Relaxed structures from a DFT study of acetylacetone (enol) adsorbed on fluorinated bixbyite Y2O3(111), with 3.1 bridging F per nm²

They can include metastable forms and reference structures, such as a clean host or a free molecule. Learned potentials proposed many of the starting structures, and made any amorphous part.

A slab (C5F12H8O68Y48), relaxed in r2SCAN+rVV10 with the first 43 atoms held:
141
Lattice="14.9658 0 0 -7.4829 12.9608 0 0 0 30" pbc="T T F"
F 4.047 0.017 5.001
F 12.923 3.493 5
F 5.474 9.456 5.006
F 0.049 6.609 5.212
F -1.782 9.61 5.212
F 1.732 9.696 5.212
O 3.622 6.319 5.573
O -3.82 6.661 5.574
O 0.197 12.935 5.573
O 10.936 0.109 5.799
O 9.258 3.16 5.781
O 2.113 3.43 5.799
O 5.593 3.358 5.781
O 7.597 6.435 5.781
O 9.4 9.412 5.8
Y -1.974 5.538 6.064
Y 3.67 8.479 6.064
Y -1.698 11.896 6.064
Y 3.773 2.04 6.223
Y 7.346 2.067 6.154
Y 11.31 2.242 6.223
Y 9.499 5.325 6.154
Y 5.602 5.561 6.154
Y 7.366 8.671 6.223
Y 0 8.637 6.348
Y 1.764 5.469 6.401
Y -3.626 8.694 6.401
Y 1.86 11.75 6.401
Y 0.272 2.369 6.498
Y -5.563 11.536 6.499
Y 5.291 12.004 6.497
O 1.866 0.789 6.745
O 13.347 1.215 6.743
O 7.237 10.947 6.746
O 5.519 0.789 7.097
O 11.52 4.381 7.097
O -0.263 4.499 7.071
O 5.409 7.783 7.095
O 3.713 10.479 7.072
O -3.451 10.934 7.072
O -1.658 7.551 7.281
O 1.77 7.746 7.28
O -0.112 10.617 7.281
O 7.589 2.316 8.294
O 5.723 5.226 8.288
O 9.17 5.402 8.297
O 11.05 1.951 8.461
O 3.654 2.409 8.453
O 7.753 8.593 8.461
O 2.042 5.127 8.606
O -4.043 8.627 8.616
O 2.011 12.146 8.622
O 0.254 2.15 8.724
O -5.751 11.666 8.726
O 5.484 12.101 8.732
Y 2.117 0.93 9.098
Y 13.106 1.369 9.092
Y 7.224 10.661 9.105
Y 5.635 1.33 9.18
Y 10.998 4.216 9.188
Y 5.829 7.408 9.183
Y 0.01 4.34 9.318
Y 7.491 4.316 9.345
Y -3.737 10.791 9.31
Y 3.713 10.788 9.334
Y 9.156 1.231 9.443
Y 3.989 4.41 9.43
Y 9.326 7.308 9.445
Y 1.894 7.241 9.483
Y -2.124 7.705 9.503
Y 0.265 10.942 9.512
O -0.256 6.51 9.869
O 1.965 9.468 9.872
O -1.721 9.944 9.888
O 4.03 0.006 10.002
O -2.013 3.491 10.003
O 5.462 9.465 10.013
O 3.969 6.646 10.138
O 7.215 0.075 10.16
O 11.297 6.215 10.165
O 5.802 3.213 10.362
O 9.287 3.397 10.373
O 7.384 6.328 10.368
O 13.202 0.885 11.327
O 1.65 1.085 11.333
O 7.592 10.984 11.339
O 9.575 0.84 11.531
O 3.458 4.209 11.509
O 9.425 7.856 11.529
O 0.288 4.193 11.568
O -4.006 10.633 11.553
O 3.673 11.091 11.617
O 1.711 7.286 11.732
O -1.92 7.863 11.804
O 0.284 10.713 11.843
Y -0.283 6.358 12.137
Y 2.12 9.429 12.143
Y -1.874 10.063 12.11
Y -1.731 3.21 12.206
Y 5.583 9.844 12.218
Y -3.866 12.886 12.205
Y -7.477 12.957 12.263
Y 7.581 0.013 12.365
Y 3.691 6.335 12.375
Y -3.788 6.615 12.399
Y 11.354 0.201 12.51
Y 1.98 3.084 12.549
Y 9.377 3.079 12.521
Y 5.46 3.295 12.51
Y 7.625 6.574 12.517
Y 9.166 9.705 12.555
O -2.101 5.24 12.838
O 4.028 8.475 12.817
O -1.912 12.191 12.811
O 7.373 2.209 12.874
O 9.379 5.28 12.887
O 5.733 5.448 12.878
O 11.381 2.346 13.04
O 3.813 1.945 13.066
O 7.264 8.679 13.067
F -0.049 2.037 13.408
F 5.736 11.909 13.418
F -5.701 11.984 13.411
F 2.208 5.067 13.714
F -4.109 8.579 13.665
O 0.309 7.981 13.934
F 2.033 12.581 13.934
H 1.925 11.289 14.364
O 1.73 10.268 14.453
C 0.558 7.708 15.132
H -0.862 6.106 15.2
H 0.83 5.652 15.449
C 0.069 6.405 15.688
C 1.845 9.775 15.675
C 1.322 8.556 15.998
H 3.605 10.765 16.311
C 2.573 10.631 16.649
H 2.118 11.624 16.686
H -0.063 6.431 16.768
H 1.477 8.213 17.011
H 2.577 10.197 17.645

A slab (C5F12H8O68Y48), relaxed in r2SCAN+rVV10 with the first 43 atoms held:
141
Lattice="14.9658 0 0 -7.4829 12.9608 0 0 0 30" pbc="T T F"
F 4.047 0.017 5.001
F 12.923 3.493 5
F 5.474 9.456 5.006
F 0.049 6.609 5.212
F -1.782 9.61 5.212
F 1.732 9.696 5.212
O 3.622 6.319 5.573
O -3.82 6.661 5.574
O 0.197 12.935 5.573
O 10.936 0.109 5.799
O 9.258 3.16 5.781
O 2.113 3.43 5.799
O 5.593 3.358 5.781
O 7.597 6.435 5.781
O 9.4 9.412 5.8
Y -1.974 5.538 6.064
Y 3.67 8.479 6.064
Y -1.698 11.896 6.064
Y 3.773 2.04 6.223
Y 7.346 2.067 6.154
Y 11.31 2.242 6.223
Y 9.499 5.325 6.154
Y 5.602 5.561 6.154
Y 7.366 8.671 6.223
Y 0 8.637 6.348
Y 1.764 5.469 6.401
Y -3.626 8.694 6.401
Y 1.86 11.75 6.401
Y 0.272 2.369 6.498
Y -5.563 11.536 6.499
Y 5.291 12.004 6.497
O 1.866 0.789 6.745
O 13.347 1.215 6.743
O 7.237 10.947 6.746
O 5.519 0.789 7.097
O 11.52 4.381 7.097
O -0.263 4.499 7.071
O 5.409 7.783 7.095
O 3.713 10.479 7.072
O -3.451 10.934 7.072
O -1.658 7.551 7.281
O 1.77 7.746 7.28
O -0.112 10.617 7.281
O 7.596 2.291 8.318
O 5.699 5.219 8.306
O 9.164 5.395 8.303
O 11.024 1.936 8.489
O 3.667 2.43 8.471
O 7.755 8.581 8.464
O 2.063 5.157 8.61
O -4.055 8.604 8.605
O 1.986 12.154 8.631
O 0.26 2.149 8.712
O -5.759 11.677 8.712
O 5.506 12.104 8.71
Y 2.116 0.936 9.094
Y 13.101 1.361 9.103
Y 7.228 10.662 9.095
Y 5.644 1.318 9.195
Y 10.983 4.186 9.189
Y 5.824 7.418 9.19
Y 0.024 4.336 9.276
Y 7.492 4.309 9.346
Y -3.754 10.789 9.284
Y 3.732 10.827 9.311
Y 9.133 1.203 9.546
Y 3.975 4.428 9.459
Y 1.886 7.301 9.512
Y 9.326 7.3 9.464
Y -2.123 7.681 9.491
Y 0.215 10.911 9.498
O -1.996 3.509 9.942
O -0.222 6.506 9.861
O 1.986 9.522 9.883
O -1.783 9.898 9.861
O 4.024 0.012 9.983
O 5.476 9.467 9.993
O 7.196 0.025 10.193
O 11.296 6.198 10.171
O 3.935 6.684 10.178
O 5.842 3.191 10.445
O 9.255 3.389 10.4
O 7.377 6.325 10.381
O 13.232 0.898 11.32
O 1.651 1.109 11.328
O 7.604 10.992 11.328
O 0.327 4.171 11.489
O -4.09 10.668 11.481
O 3.79 11.191 11.515
O 3.475 4.257 11.565
O 9.45 7.857 11.558
O 9.441 0.847 11.712
O 1.639 7.448 11.846
O -1.856 7.801 11.8
O 0.134 10.551 11.8
Y -1.691 3.182 12.128
Y -0.23 6.281 12.092
Y 2.195 9.662 12.134
Y -2.041 9.984 12.111
Y 5.615 9.898 12.195
Y -3.891 12.897 12.182
Y 14.951 0.012 12.261
Y 3.636 6.443 12.409
Y -3.739 6.594 12.386
Y 0.096 12.674 12.447
Y 5.367 3.387 12.538
Y 7.628 6.599 12.526
Y 9.158 9.737 12.539
Y 1.953 3.092 12.553
Y 9.443 3.127 12.573
Y 11.239 0.175 12.723
O 11.414 2.417 12.834
O -2.061 5.215 12.803
O 4.025 8.569 12.797
O -1.988 12.113 12.797
O 9.399 5.323 12.899
O 5.69 5.515 12.92
O 3.795 1.968 13.071
O 7.275 8.696 13.055
O 7.348 2.264 13.248
F -0.03 2.061 13.402
F 1.978 11.568 13.44
F 5.76 11.919 13.418
F -5.695 11.992 13.403
F -3.862 8.764 13.507
F 1.992 5.174 13.597
C 7.619 1.91 14.631
O 7.799 0.488 14.67
H 8.789 0.331 14.802
O 10.315 0.752 14.813
H 5.521 1.73 15.039
C 8.867 2.58 15.164
C 10.086 1.957 15.286
H 12.101 2.622 15.358
H 6.22 3.335 15.432
C 6.389 2.252 15.451
H 8.732 3.547 15.633
C 11.222 2.617 16.004
H 10.988 3.638 16.301
H 6.523 1.953 16.49
H 11.463 2.03 16.893

A slab (C5F12H8O68Y48), relaxed in r2SCAN+rVV10 with the first 43 atoms held:
141
Lattice="14.9658 0 0 -7.4829 12.9608 0 0 0 30" pbc="T T F"
F 4.047 0.017 5.001
F 12.923 3.493 5
F 5.474 9.456 5.006
F 0.049 6.609 5.212
F -1.782 9.61 5.212
F 1.732 9.696 5.212
O 3.622 6.319 5.573
O -3.82 6.661 5.574
O 0.197 12.935 5.573
O 10.936 0.109 5.799
O 9.258 3.16 5.781
O 2.113 3.43 5.799
O 5.593 3.358 5.781
O 7.597 6.435 5.781
O 9.4 9.412 5.8
Y -1.974 5.538 6.064
Y 3.67 8.479 6.064
Y -1.698 11.896 6.064
Y 3.773 2.04 6.223
Y 7.346 2.067 6.154
Y 11.31 2.242 6.223
Y 9.499 5.325 6.154
Y 5.602 5.561 6.154
Y 7.366 8.671 6.223
Y 0 8.637 6.348
Y 1.764 5.469 6.401
Y -3.626 8.694 6.401
Y 1.86 11.75 6.401
Y 0.272 2.369 6.498
Y -5.563 11.536 6.499
Y 5.291 12.004 6.497
O 1.866 0.789 6.745
O 13.347 1.215 6.743
O 7.237 10.947 6.746
O 5.519 0.789 7.097
O 11.52 4.381 7.097
O -0.263 4.499 7.071
O 5.409 7.783 7.095
O 3.713 10.479 7.072
O -3.451 10.934 7.072
O -1.658 7.551 7.281
O 1.77 7.746 7.28
O -0.112 10.617 7.281
O 7.576 2.339 8.289
O 5.699 5.237 8.297
O 9.163 5.41 8.294
O 11.05 1.955 8.453
O 3.645 2.414 8.462
O 7.748 8.59 8.461
O 2.03 5.142 8.616
O -4.044 8.626 8.622
O 2.019 12.162 8.607
O 0.253 2.142 8.725
O -5.742 11.655 8.733
O 5.491 12.101 8.724
Y 2.119 0.921 9.105
Y 13.099 1.363 9.096
Y 7.224 10.662 9.093
Y 5.633 1.34 9.184
Y 10.994 4.211 9.18
Y 5.813 7.413 9.187
Y 0.003 4.324 9.309
Y 7.481 4.325 9.345
Y -3.718 10.779 9.335
Y 3.716 10.796 9.319
Y 9.15 1.246 9.43
Y 3.972 4.419 9.445
Y 9.319 7.31 9.442
Y 1.869 7.265 9.503
Y -2.129 7.715 9.512
Y 0.262 10.977 9.484
O -0.271 6.493 9.887
O 1.97 9.48 9.869
O -1.702 9.924 9.873
O 12.943 3.482 10.001
O 5.463 9.467 10.004
O -3.448 12.954 10.014
O 7.223 0.111 10.139
O 11.29 6.206 10.159
O 3.932 6.673 10.165
O 5.791 3.228 10.369
O 9.28 3.415 10.362
O 7.377 6.341 10.373
O 13.199 0.882 11.332
O 1.654 1.079 11.338
O 7.595 10.987 11.328
O 9.589 0.886 11.509
O 3.447 4.23 11.529
O 9.448 7.869 11.531
O 0.275 4.17 11.553
O -3.961 10.592 11.618
O 3.705 11.109 11.569
O 0.315 10.796 11.732
O 1.631 7.361 11.804
O -1.939 7.846 11.842
Y -0.297 6.302 12.11
Y 2.115 9.532 12.136
Y -1.745 10.078 12.145
Y -1.746 3.165 12.204
Y 5.566 9.853 12.206
Y -3.836 12.87 12.219
Y -0.002 0.003 12.263
Y 7.632 0.025 12.376
Y 3.645 6.368 12.399
Y 11.161 6.554 12.364
Y 11.302 0.168 12.549
Y 9.379 3.077 12.51
Y 5.457 3.312 12.517
Y 7.608 6.577 12.521
Y 9.112 9.728 12.51
Y 1.975 3.082 12.555
O -2.121 5.205 12.81
O 3.992 8.517 12.839
O -1.873 12.207 12.817
O 7.379 2.237 12.878
O 9.363 5.277 12.873
O 5.701 5.478 12.887
O 7.241 8.679 13.04
O 3.815 1.948 13.067
O 11.372 2.325 13.066
F -0.047 2.027 13.411
F 5.741 11.896 13.407
F -5.702 11.969 13.417
F 2.104 5.109 13.665
F 1.989 12.336 13.715
F -4.433 8.425 13.934
O 0.411 9.23 13.929
H -3.261 8.975 14.364
O -2.28 9.318 14.454
C 0.526 9.571 15.131
H 2.624 9.144 15.192
H 2.171 10.836 15.441
C -1.906 9.638 15.682
C 1.9 9.801 15.681
C -0.588 9.792 16.004
H -3.645 10.645 16.348
H -3.636 8.92 16.685
C -3.008 9.814 16.666
H 1.948 9.673 16.762
H -0.366 10.08 17.021
H -2.631 10.014 17.664

A slab (C5F12H8O68Y48), relaxed in r2SCAN+rVV10 with the first 43 atoms held:
141
Lattice="14.9658 0 0 -7.4829 12.9608 0 0 0 30" pbc="T T F"
F 4.047 0.017 5.001
F 12.923 3.493 5
F 5.474 9.456 5.006
F 0.049 6.609 5.212
F -1.782 9.61 5.212
F 1.732 9.696 5.212
O 3.622 6.319 5.573
O -3.82 6.661 5.574
O 0.197 12.935 5.573
O 10.936 0.109 5.799
O 9.258 3.16 5.781
O 2.113 3.43 5.799
O 5.593 3.358 5.781
O 7.597 6.435 5.781
O 9.4 9.412 5.8
Y -1.974 5.538 6.064
Y 3.67 8.479 6.064
Y -1.698 11.896 6.064
Y 3.773 2.04 6.223
Y 7.346 2.067 6.154
Y 11.31 2.242 6.223
Y 9.499 5.325 6.154
Y 5.602 5.561 6.154
Y 7.366 8.671 6.223
Y 0 8.637 6.348
Y 1.764 5.469 6.401
Y -3.626 8.694 6.401
Y 1.86 11.75 6.401
Y 0.272 2.369 6.498
Y -5.563 11.536 6.499
Y 5.291 12.004 6.497
O 1.866 0.789 6.745
O 13.347 1.215 6.743
O 7.237 10.947 6.746
O 5.519 0.789 7.097
O 11.52 4.381 7.097
O -0.263 4.499 7.071
O 5.409 7.783 7.095
O 3.713 10.479 7.072
O -3.451 10.934 7.072
O -1.658 7.551 7.281
O 1.77 7.746 7.28
O -0.112 10.617 7.281
O 7.605 2.294 8.311
O 5.703 5.232 8.289
O 9.164 5.392 8.298
O 3.641 2.418 8.45
O 7.766 8.573 8.448
O 11.04 1.942 8.472
O 2.015 5.155 8.613
O -4.041 8.616 8.616
O 2.014 12.153 8.63
O 0.24 2.143 8.724
O -5.745 11.668 8.716
O 5.507 12.102 8.723
Y 2.12 0.931 9.095
Y 13.085 1.353 9.102
Y 7.241 10.647 9.087
Y 5.655 1.322 9.199
Y 10.98 4.204 9.183
Y 5.825 7.395 9.179
Y 0.001 4.327 9.287
Y 7.48 4.3 9.344
Y -3.74 10.792 9.302
Y 3.74 10.774 9.28
Y 3.959 4.423 9.425
Y 9.326 7.298 9.447
Y 9.149 1.209 9.53
Y 1.863 7.293 9.514
Y -2.121 7.7 9.507
Y 0.242 10.962 9.53
O -0.251 6.485 9.892
O 1.979 9.513 9.885
O -1.744 9.919 9.878
O 4.032 0.01 10.001
O 12.931 3.475 10.01
O 5.502 9.441 9.968
O 7.24 0.073 10.21
O 11.309 6.207 10.167
O 3.916 6.687 10.155
O 5.743 3.246 10.317
O 9.287 3.39 10.384
O 7.382 6.319 10.367
O 1.637 1.095 11.324
O 7.625 10.974 11.31
O 13.147 0.912 11.391
O 0.236 4.129 11.534
O 3.401 4.253 11.514
O 9.445 7.847 11.53
O -4.024 10.65 11.531
O 3.842 11.096 11.466
O 9.615 0.867 11.672
O 1.607 7.44 11.85
O 0.203 10.653 11.829
O -1.866 7.826 11.854
Y -0.258 6.277 12.115
Y 2.199 9.647 12.134
Y -1.92 10.049 12.108
Y -1.696 3.182 12.175
Y 5.649 9.811 12.175
Y -3.854 12.895 12.208
Y 7.488 12.94 12.248
Y 3.622 6.407 12.387
Y -3.783 6.598 12.395
Y 5.396 3.347 12.465
Y 7.614 6.568 12.515
Y 1.954 3.078 12.55
Y 9.254 3.069 12.553
Y 9.189 9.704 12.552
Y 0.134 12.912 12.561
Y 3.861 12.951 12.588
O 7.27 2.256 12.659
O -2.118 5.18 12.818
O 4.03 8.527 12.783
O -1.929 12.168 12.844
O 9.367 5.277 12.872
O 5.675 5.501 12.865
O 3.783 1.969 13.063
O 7.301 8.664 13.061
F -0.049 2.025 13.405
O 11.372 2.335 13.357
F 2.178 11.553 13.447
F 5.818 11.817 13.376
F -5.7 11.992 13.394
F 1.944 5.164 13.579
F -4.025 8.623 13.61
O 8.508 0.644 14.685
C 11.062 2.049 14.742
O 11.044 0.606 14.844
H 10.067 0.346 14.889
C 8.565 1.85 15.195
H 6.452 2.095 15.236
C 9.719 2.597 15.174
H 13.129 2.095 15.299
H 12.28 3.65 15.47
C 12.192 2.57 15.602
H 9.727 3.566 15.66
C 7.316 2.363 15.847
H 7.344 3.44 16.012
H 12.009 2.346 16.652
H 7.193 1.867 16.814

A slab (C5F12H8O68Y48), relaxed in r2SCAN+rVV10 with the first 43 atoms held:
141
Lattice="14.9658 0 0 -7.4829 12.9608 0 0 0 30" pbc="T T F"
F 4.047 0.017 5.001
F 12.923 3.493 5
F 5.474 9.456 5.006
F 0.049 6.609 5.212
F -1.782 9.61 5.212
F 1.732 9.696 5.212
O 3.622 6.319 5.573
O -3.82 6.661 5.574
O 0.197 12.935 5.573
O 10.936 0.109 5.799
O 9.258 3.16 5.781
O 2.113 3.43 5.799
O 5.593 3.358 5.781
O 7.597 6.435 5.781
O 9.4 9.412 5.8
Y -1.974 5.538 6.064
Y 3.67 8.479 6.064
Y -1.698 11.896 6.064
Y 3.773 2.04 6.223
Y 7.346 2.067 6.154
Y 11.31 2.242 6.223
Y 9.499 5.325 6.154
Y 5.602 5.561 6.154
Y 7.366 8.671 6.223
Y 0 8.637 6.348
Y 1.764 5.469 6.401
Y -3.626 8.694 6.401
Y 1.86 11.75 6.401
Y 0.272 2.369 6.498
Y -5.563 11.536 6.499
Y 5.291 12.004 6.497
O 1.866 0.789 6.745
O 13.347 1.215 6.743
O 7.237 10.947 6.746
O 5.519 0.789 7.097
O 11.52 4.381 7.097
O -0.263 4.499 7.071
O 5.409 7.783 7.095
O 3.713 10.479 7.072
O -3.451 10.934 7.072
O -1.658 7.551 7.281
O 1.77 7.746 7.28
O -0.112 10.617 7.281
O 7.575 2.332 8.288
O 5.703 5.23 8.292
O 9.16 5.397 8.287
O 11.056 1.954 8.448
O 3.649 2.409 8.459
O 7.743 8.594 8.454
O 2.032 5.137 8.615
O -4.045 8.633 8.614
O 2.006 12.154 8.613
O 0.258 2.144 8.728
O -5.735 11.658 8.736
O 5.485 12.099 8.731
Y 2.114 0.923 9.081
Y 13.101 1.363 9.097
Y 7.227 10.659 9.109
Y 5.639 1.344 9.18
Y 10.999 4.223 9.184
Y 5.818 7.414 9.183
Y 0.004 4.333 9.317
Y 7.485 4.327 9.346
Y -3.709 10.765 9.346
Y 3.708 10.792 9.333
Y 9.163 1.251 9.404
Y 3.977 4.417 9.44
Y 9.318 7.31 9.422
Y 1.877 7.256 9.501
Y -2.139 7.708 9.504
Y 0.241 10.965 9.501
O -0.271 6.503 9.888
O 1.944 9.477 9.899
O -1.704 9.912 9.89
O 4.038 0 10.019
O 12.952 3.484 10.002
O 5.457 9.465 10.008
O 11.281 6.212 10.148
O 7.222 0.116 10.165
O 3.946 6.66 10.152
O 5.795 3.221 10.367
O 9.286 3.409 10.354
O 7.374 6.335 10.362
O 13.2 0.883 11.329
O 1.66 1.061 11.335
O 7.598 10.986 11.337
O 9.627 0.889 11.481
O 3.456 4.216 11.524
O 9.423 7.888 11.477
O 0.289 4.193 11.567
O -3.929 10.638 11.643
O 3.684 11.104 11.582
O 1.668 7.309 11.777
O -1.968 7.843 11.815
O 0.281 10.822 11.776
Y -0.311 6.347 12.117
Y -1.738 3.189 12.208
Y 2.076 9.493 12.156
Y 5.566 9.846 12.212
Y -1.746 9.973 12.237
Y -3.969 12.9 12.155
Y 7.768 0.056 12.345
Y 7.46 12.946 12.265
Y 3.671 6.361 12.385
Y 11.137 6.589 12.401
Y 9.401 3.101 12.505
Y 5.468 3.3 12.51
Y 7.612 6.586 12.511
Y 11.335 0.169 12.554
Y 1.976 3.098 12.563
Y 9.173 9.679 12.581
O -2.12 5.224 12.801
O 3.979 8.512 12.826
O 7.404 2.225 12.869
O 9.353 5.276 12.852
O 5.718 5.46 12.871
O 7.244 8.68 13.042
O -1.867 12.335 12.974
O 3.816 1.923 13.052
O 11.382 2.334 13.057
F -0.039 2.033 13.397
F 5.736 11.899 13.41
F -5.718 11.997 13.411
F 2.189 5.065 13.71
O 0.116 8.875 13.658
F 2.016 12.392 13.712
F -4.48 8.28 13.817
H -1.976 12.236 13.928
O -2.33 10.073 14.463
H 1.492 6.83 14.885
C 0.098 8.468 14.88
H 2.223 8.403 15.142
C 1.345 7.795 15.384
C -2.141 9.381 15.502
C -0.99 8.601 15.74
H -4.08 8.904 16.145
H 1.317 7.625 16.458
C -3.213 9.432 16.55
H -0.902 8.141 16.715
H -3.512 10.468 16.718
H -2.915 8.972 17.49

A slab (C5F12H8O68Y48), relaxed in r2SCAN+rVV10 with the first 43 atoms held:
141
Lattice="14.9658 0 0 -7.4829 12.9608 0 0 0 30" pbc="T T F"
F 4.047 0.017 5.001
F 12.923 3.493 5
F 5.474 9.456 5.006
F 0.049 6.609 5.212
F -1.782 9.61 5.212
F 1.732 9.696 5.212
O 3.622 6.319 5.573
O -3.82 6.661 5.574
O 0.197 12.935 5.573
O 10.936 0.109 5.799
O 9.258 3.16 5.781
O 2.113 3.43 5.799
O 5.593 3.358 5.781
O 7.597 6.435 5.781
O 9.4 9.412 5.8
Y -1.974 5.538 6.064
Y 3.67 8.479 6.064
Y -1.698 11.896 6.064
Y 3.773 2.04 6.223
Y 7.346 2.067 6.154
Y 11.31 2.242 6.223
Y 9.499 5.325 6.154
Y 5.602 5.561 6.154
Y 7.366 8.671 6.223
Y 0 8.637 6.348
Y 1.764 5.469 6.401
Y -3.626 8.694 6.401
Y 1.86 11.75 6.401
Y 0.272 2.369 6.498
Y -5.563 11.536 6.499
Y 5.291 12.004 6.497
O 1.866 0.789 6.745
O 13.347 1.215 6.743
O 7.237 10.947 6.746
O 5.519 0.789 7.097
O 11.52 4.381 7.097
O -0.263 4.499 7.071
O 5.409 7.783 7.095
O 3.713 10.479 7.072
O -3.451 10.934 7.072
O -1.658 7.551 7.281
O 1.77 7.746 7.28
O -0.112 10.617 7.281
O 7.575 2.331 8.288
O 5.703 5.23 8.292
O 9.159 5.397 8.287
O 11.056 1.954 8.448
O 3.648 2.409 8.459
O 7.742 8.594 8.454
O 2.031 5.137 8.615
O -4.046 8.633 8.614
O 2.005 12.153 8.613
O 0.257 2.144 8.728
O -5.736 11.659 8.736
O 5.484 12.099 8.731
Y 2.113 0.923 9.081
Y 13.101 1.363 9.097
Y 7.226 10.659 9.109
Y 5.638 1.344 9.18
Y 10.999 4.223 9.184
Y 5.817 7.413 9.183
Y 0.003 4.333 9.317
Y 7.485 4.327 9.346
Y -3.71 10.765 9.345
Y 3.707 10.792 9.334
Y 9.162 1.251 9.404
Y 3.976 4.417 9.439
Y 9.316 7.309 9.421
Y 1.876 7.256 9.502
Y -2.141 7.708 9.503
Y 0.241 10.965 9.501
O -0.272 6.503 9.888
O 1.943 9.476 9.9
O -1.705 9.912 9.889
O 4.038 0 10.019
O 12.951 3.484 10.002
O 5.457 9.465 10.008
O 11.28 6.212 10.147
O 7.221 0.115 10.164
O 3.945 6.66 10.153
O 5.795 3.221 10.366
O 9.285 3.408 10.354
O 7.373 6.335 10.362
O 13.199 0.883 11.329
O 1.659 1.06 11.335
O 7.597 10.986 11.337
O 9.627 0.889 11.481
O 3.455 4.215 11.523
O 9.422 7.888 11.476
O 0.288 4.194 11.568
O -3.932 10.637 11.642
O 3.682 11.103 11.583
O 1.666 7.309 11.779
O -1.971 7.843 11.813
O 0.28 10.822 11.776
Y -0.314 6.348 12.116
Y -1.739 3.189 12.208
Y 2.074 9.493 12.158
Y 5.564 9.845 12.213
Y -1.748 9.973 12.235
Y -3.97 12.899 12.155
Y 7.767 0.056 12.345
Y 7.459 12.945 12.265
Y 3.67 6.36 12.386
Y 11.135 6.588 12.4
Y 9.4 3.1 12.505
Y 5.467 3.3 12.51
Y 7.611 6.586 12.51
Y 11.334 0.169 12.554
Y 1.975 3.098 12.563
Y 9.171 9.679 12.581
O -2.122 5.224 12.8
O 3.977 8.511 12.828
O 7.403 2.225 12.869
O 9.351 5.275 12.851
O 5.717 5.46 12.87
O 7.242 8.679 13.042
O -1.867 12.335 12.973
O 3.815 1.922 13.052
O 11.381 2.333 13.057
F -0.04 2.032 13.397
F 5.735 11.899 13.41
F -5.719 11.996 13.411
F 2.193 5.063 13.712
O 0.099 8.875 13.657
F 2.015 12.392 13.712
F -4.486 8.276 13.817
H -1.978 12.235 13.927
O -2.35 10.077 14.458
H 1.462 6.817 14.877
C 0.07 8.458 14.877
H 2.191 8.386 15.157
C 1.311 7.777 15.384
C -2.169 9.378 15.493
C -1.023 8.589 15.731
H -4.11 8.901 16.129
H 1.273 7.595 16.456
C -3.244 9.428 16.538
H -0.942 8.121 16.702
H -3.544 10.464 16.705
H -2.951 8.966 17.478
